Relaxed crystal structures

SrAs2O6 (P-31m), relaxed in PBEsol:
{"group": "P-31m", "cell": {"a": 4.886, "c": 5.428}, "sites": [["Sr", "1a", 0, 0, 0], ["As", "2d", "1/3", "2/3", 0.5], ["O", "6k", 0.3826, 0, 0.3071]]}
